Relaxed structures: Fm-3m NaBr(100) on Fm-3m GeTe(100)

1 cell of NaBr(100) on 1 of GeTe(100), with [01-1] along [011]; the film is strained by +0.9% and +0.9% in the plane and −0.1% along its normal. The learned potential PET-MAD placed the film on the substrate, for up to three pairs of terminations. DFT then relaxed up to 6 Å on each side of the interface, with the rest of the substrate held and the rest of the film rigid, and the same atoms of each slab alone.

The interface (7 Br, 8 Ge, 7 Na and 8 Te atoms), relaxed in r2SCAN+rVV10:
30
Lattice="4.2036 0 0 0 4.2036 0 0 0 56" pbc="T T F"
Te 0.001 4.084 7.132
Ge 2.103 2.269 7.304
Ge 4.2 0.091 9.966
Te 2.103 2.001 10.085
Te 0 0 13.108
Ge 2.102 2.102 13.108
Ge 0 0 16.081
Te 2.102 2.102 16.081
Te 0 0 19.053
Ge 2.102 2.102 19.053
Ge 0 0 22.025
Te 2.102 2.102 22.025
Te 4.2 4.149 25.026
Ge 2.094 2.214 25.119
Ge 4.192 0.136 27.814
Te 2.094 2.03 27.984
Br 4.175 0.047 31.156
Na 2.072 2.153 31.237
Na 4.169 0.045 34.116
Br 2.068 2.147 34.136
Br 4.167 0.045 37.068
Na 2.066 2.147 37.068
Na 4.167 0.045 40.009
Br 2.066 2.147 40.009
Br 4.167 0.045 42.95
Na 2.066 2.147 42.95
Na 4.177 0.048 45.912
Br 2.065 2.143 45.876
Na 2.068 2.144 48.767
Br 4.169 0.039 48.892

The strained slab of Fm-3m NaBr(100) alone (7 Br and 7 Na atoms), relaxed in r2SCAN+rVV10:
14
Lattice="4.2036 0 0 0 4.2036 0 0 0 32" pbc="T T F"
Br 4.181 0.042 7.121
Na 2.082 2.148 7.246
Na 4.173 0.05 10.089
Br 2.066 2.148 10.13
Br 4.162 0.043 13.055
Na 2.06 2.145 13.055
Na 4.162 0.043 15.996
Br 2.06 2.145 15.996
Br 4.162 0.043 18.938
Na 2.06 2.145 18.938
Na 4.171 0.046 21.899
Br 2.059 2.142 21.863
Na 2.063 2.142 24.754
Br 4.163 0.038 24.879
